Relaxed structures from a DFT study of gaseous MoOCl(NMe2); name: chloro(dimethylamido)oxomolybdenum

They can include metastable forms and fragments. An ion may have rearranged or come apart. Learned potentials proposed many of the starting structures.

The neutral form of MoOCl(NMe2) (2 C, 1 Cl, 6 H, 1 Mo, 1 N and 1 O atoms, triplet), relaxed in ωB97X-D3(BJ):
12
pbc="F F F"
Mo -1.835 0.51 0.242
O -2.636 1.68 -0.619
Cl -3.027 -1.118 1.35
C 0.813 0.345 -1.239
N 0.016 0.074 -0.059
C 0.754 -0.555 1.027
H 1.237 -0.585 -1.638
H 0.198 0.806 -2.013
H 1.642 1.025 -1.005
H 1.197 -1.501 0.694
H 0.087 -0.778 1.866
H 1.555 0.098 1.393

The cation of MoOCl(NMe2) (2 C, 1 Cl, 6 H, 1 Mo, 1 N and 1 O atoms, charge +1, doublet), relaxed in ωB97X-D3(BJ):
12
pbc="F F F"
Mo -1.134 -0.765 1.276
O -1.277 0.112 2.644
Cl -2.629 -2.299 0.724
C 0.859 1.207 0.304
N 0.063 -0.006 0.078
C 0.204 -0.584 -1.266
H 0.57 1.961 -0.432
H 1.914 0.959 0.168
H 0.697 1.589 1.31
H 1.251 -0.848 -1.425
H -0.104 0.155 -2.009
H -0.413 -1.48 -1.373

The anion of MoOCl(NMe2) (2 C, 1 Cl, 6 H, 1 Mo, 1 N and 1 O atoms, charge -1, doublet), relaxed in ωB97X-D3(BJ):
12
pbc="F F F"
Mo -1.93 0.419 0.199
O -2.395 2.015 -0.054
Cl -3.464 -1.288 0.74
C 0.718 0.227 -1.229
N 0.003 -0.047 -0.007
C 0.891 -0.469 1.045
H 1.279 -0.659 -1.582
H 0.025 0.522 -2.019
H 1.454 1.043 -1.103
H 1.477 -1.36 0.747
H 0.324 -0.721 1.944
H 1.619 0.317 1.32
